Relaxed structures from a DFT study of SiH2I2 adsorbed on α-quartz SiO2(0001) with 9.7 geminal silanols per nm²

They can include metastable forms and reference structures, such as a clean host or a free molecule. Learned potentials proposed many of the starting structures, and made any amorphous part.

A slab (H30I2O84Si36), relaxed in r2SCAN+rVV10 with the first 56 atoms held:
152
Lattice="12.8783 0 0 -6.4392 11.153 0 0 0 30" pbc="T T F"
O 4.898 0.035 5
H 0.004 0.703 5.009
O 0.299 1.628 5
H 8.283 2.296 5.009
O 8.578 3.221 5
H 3.683 3.89 5.009
O 3.978 4.815 5
H -0.916 5.483 5.009
O -0.621 6.408 5
H 7.363 7.076 5.009
O 7.658 8.001 5
H 2.764 8.669 5.009
O 3.058 9.595 5
H -1.836 10.263 5.009
H 6.634 0.006 5.192
H 2.035 1.599 5.192
H 10.314 3.192 5.192
H 5.714 4.786 5.192
H 1.115 6.379 5.192
H -3.485 7.972 5.192
H 4.794 9.565 5.192
O 7.541 0.274 5.441
O 2.942 1.867 5.441
O -1.658 3.46 5.441
O 6.621 5.053 5.441
O 2.022 6.647 5.441
O -2.578 8.24 5.441
O 5.701 9.833 5.441
Si 4.106 0.968 6.098
Si -0.493 2.562 6.098
Si 7.786 4.155 6.098
Si 3.187 5.748 6.098
Si -1.413 7.341 6.098
Si 6.866 8.935 6.098
Si 2.267 10.528 6.098
O 9.677 0.513 6.697
O 5.077 2.107 6.697
O 0.478 3.7 6.697
O 8.757 5.293 6.697
O 4.157 6.887 6.697
O -0.442 8.48 6.697
O -5.042 10.073 6.697
O -0.869 1.538 7.291
O 7.41 3.131 7.291
O 2.81 4.724 7.291
O -1.789 6.317 7.291
O 6.49 7.911 7.291
O 1.891 9.504 7.291
O -2.709 11.097 7.291
Si 10.744 0.739 7.89
Si 6.144 2.333 7.89
Si 1.545 3.926 7.89
Si -3.054 5.519 7.89
Si 5.224 7.113 7.89
Si 0.625 8.706 7.89
Si -3.974 10.299 7.89
O 6.616 0.913 8.484
O 2.021 2.505 8.479
O 10.297 4.099 8.484
O 5.696 5.691 8.481
O 1.097 7.286 8.486
O -3.502 8.879 8.484
O 4.776 10.472 8.488
O 10.065 1.575 9.095
O 5.467 3.168 9.096
O 0.869 4.759 9.097
O 9.147 6.354 9.096
O 4.548 7.945 9.097
O -0.055 9.541 9.094
O -4.653 11.133 9.095
Si 1.747 1.476 9.693
Si 10.026 3.069 9.698
Si 5.428 4.663 9.698
Si 0.828 6.254 9.7
Si -3.771 7.849 9.699
Si 4.505 9.439 9.7
Si -0.092 11.036 9.699
O 4.897 0.093 10.378
O 0.293 1.691 10.362
O 8.574 3.279 10.375
O 3.978 4.874 10.377
O -0.626 6.458 10.374
O 7.656 8.058 10.377
O 3.049 9.638 10.37
O 7.493 0.119 10.815
O 2.886 1.713 10.815
O -1.712 3.307 10.819
O 6.573 4.906 10.814
O 1.97 6.491 10.82
O -2.626 8.087 10.816
O 5.646 9.675 10.822
Si 4.186 1.038 11.482
Si -0.409 2.628 11.477
Si 7.869 4.224 11.483
Si 3.27 5.813 11.487
Si -1.329 7.404 11.482
Si 6.947 8.997 11.486
Si 2.348 10.584 11.48
O 9.872 0.516 11.974
O 5.248 2.142 11.982
O 0.66 3.723 11.984
O 8.939 5.317 11.99
O 4.337 6.908 11.995
O -0.251 8.493 11.982
O -4.865 10.096 11.988
O 3.735 0.211 12.796
O -0.851 1.79 12.787
O 7.412 3.398 12.795
O 2.819 4.984 12.8
O -1.78 6.583 12.799
O 6.501 8.168 12.8
O 1.897 9.763 12.797
Si 10.775 0.887 13.268
Si 6.166 2.486 13.276
Si 1.567 4.079 13.28
Si -3.028 5.674 13.284
Si 5.249 7.266 13.289
Si 0.646 8.859 13.283
Si -3.952 10.455 13.28
O 6.914 1.224 13.954
O 2.305 2.828 13.993
O -2.279 4.423 13.987
O 5.987 6.013 14.001
O 1.387 7.617 14.009
O -3.208 9.204 13.986
O 5.077 10.804 14.003
H 6.502 0.367 14.18
H 8.88 1.605 14.229
H 1.896 1.959 14.18
H 10.175 3.565 14.185
H 5.578 5.144 14.183
H 0.98 6.747 14.192
H -3.617 8.337 14.181
H 4.657 9.948 14.219
H 0.608 0 14.28
O 1.562 0.194 14.292
O 9.836 1.798 14.251
H 4.286 3.178 14.281
O 5.241 3.373 14.294
H -0.314 4.784 14.274
O 0.641 4.976 14.288
H 7.974 6.369 14.291
O 8.927 6.569 14.294
H 3.374 7.976 14.292
O 4.33 8.163 14.3
H -1.249 9.554 14.259
O -0.294 9.749 14.281
I 2.29 10.568 16.824
I 8.058 3.421 16.914
H 10.882 1.833 16.954
Si 9.555 1.597 17.55
H 9.613 1.574 19.024

A slab (H30I2O84Si36), relaxed in r2SCAN+rVV10 with the first 56 atoms held:
152
Lattice="12.8783 0 0 -6.4392 11.153 0 0 0 30" pbc="T T F"
O 4.898 0.035 5
H 0.004 0.703 5.009
O 0.299 1.628 5
H 8.283 2.296 5.009
O 8.578 3.221 5
H 3.683 3.89 5.009
O 3.978 4.815 5
H -0.916 5.483 5.009
O -0.621 6.408 5
H 7.363 7.076 5.009
O 7.658 8.001 5
H 2.764 8.669 5.009
O 3.058 9.595 5
H -1.836 10.263 5.009
H 6.634 0.006 5.192
H 2.035 1.599 5.192
H 10.314 3.192 5.192
H 5.714 4.786 5.192
H 1.115 6.379 5.192
H -3.485 7.972 5.192
H 4.794 9.565 5.192
O 7.541 0.274 5.441
O 2.942 1.867 5.441
O -1.658 3.46 5.441
O 6.621 5.053 5.441
O 2.022 6.647 5.441
O -2.578 8.24 5.441
O 5.701 9.833 5.441
Si 4.106 0.968 6.098
Si -0.493 2.562 6.098
Si 7.786 4.155 6.098
Si 3.187 5.748 6.098
Si -1.413 7.341 6.098
Si 6.866 8.935 6.098
Si 2.267 10.528 6.098
O 9.677 0.513 6.697
O 5.077 2.107 6.697
O 0.478 3.7 6.697
O 8.757 5.293 6.697
O 4.157 6.887 6.697
O -0.442 8.48 6.697
O -5.042 10.073 6.697
O -0.869 1.538 7.291
O 7.41 3.131 7.291
O 2.81 4.724 7.291
O -1.789 6.317 7.291
O 6.49 7.911 7.291
O 1.891 9.504 7.291
O -2.709 11.097 7.291
Si 10.744 0.739 7.89
Si 6.144 2.333 7.89
Si 1.545 3.926 7.89
Si -3.054 5.519 7.89
Si 5.224 7.113 7.89
Si 0.625 8.706 7.89
Si -3.974 10.299 7.89
O 6.618 0.915 8.485
O 2.025 2.509 8.486
O 10.32 4.098 8.465
O 5.695 5.695 8.495
O 1.099 7.294 8.503
O -3.507 8.876 8.485
O 4.774 10.47 8.48
O 10.058 1.569 9.09
O 5.464 3.165 9.097
O 0.861 4.763 9.09
O 9.146 6.346 9.098
O 4.537 7.944 9.091
O -0.059 9.552 9.093
O -4.642 11.14 9.099
Si 1.755 1.482 9.704
Si 10.019 3.069 9.672
Si 5.412 4.658 9.704
Si 0.821 6.251 9.708
Si -3.78 7.842 9.696
Si 4.494 9.438 9.69
Si -0.092 11.045 9.706
O 8.551 3.305 10.296
O 4.914 0.134 10.411
O 0.296 1.696 10.368
O 3.954 4.857 10.367
O -0.639 6.46 10.368
O 7.636 8.038 10.356
O 3.043 9.644 10.368
O 7.497 0.13 10.819
O 2.892 1.73 10.829
O -1.746 3.287 10.821
O 6.539 4.884 10.843
O 1.954 6.469 10.842
O -2.643 8.081 10.82
O 5.635 9.674 10.809
Si 4.18 1.055 11.524
Si -0.429 2.629 11.473
Si 7.864 4.198 11.452
Si 3.246 5.767 11.504
Si -1.346 7.393 11.484
Si 6.931 8.982 11.463
Si 2.347 10.586 11.483
O 9.865 0.517 11.993
O 0.599 3.761 11.97
O 8.92 5.297 11.976
O 4.32 6.857 12.017
O -0.271 8.481 11.992
O -4.871 10.075 11.954
O 5.219 2.148 12.099
O 7.479 3.292 12.729
O 3.701 0.185 12.797
O -0.851 1.782 12.787
O 2.802 4.91 12.799
O -1.799 6.556 12.79
O 6.481 8.161 12.779
O 1.888 9.759 12.793
Si 10.787 0.869 13.279
Si 6.232 2.455 13.326
Si 1.512 4.061 13.282
Si -3.049 5.649 13.272
Si 5.246 7.247 13.287
Si 0.646 8.843 13.28
Si -3.965 10.396 13.258
O -3.188 9.143 13.924
O 2.094 2.757 14.017
O -2.308 4.4 13.985
O 6.018 6.026 14.012
O 1.39 7.605 14.002
O 5.093 10.764 13.977
O 6.916 1.186 14.055
H 1.652 1.897 14.101
H 6.514 0.299 14.178
H 10.168 3.53 14.175
H 5.644 5.141 14.209
H 0.991 6.723 14.168
H -3.603 8.29 14.166
H 4.676 9.899 14.168
O 1.515 0.055 14.309
H 8.921 1.538 14.317
O 9.871 1.75 14.309
H -0.325 4.832 14.293
O 0.627 5.031 14.266
H 7.947 6.362 14.265
O 8.906 6.54 14.286
H 3.369 7.96 14.284
O 4.324 8.152 14.293
H -1.237 9.543 14.272
O -0.284 9.747 14.283
H -5.877 10.998 14.271
O 5.466 3.427 14.396
H 3.953 0.813 15.288
H 5.362 3.125 15.309
Si 3.439 0.911 16.664
H 2.115 1.54 16.78
I -3.041 9.85 17.664
I 5.045 2.378 17.825
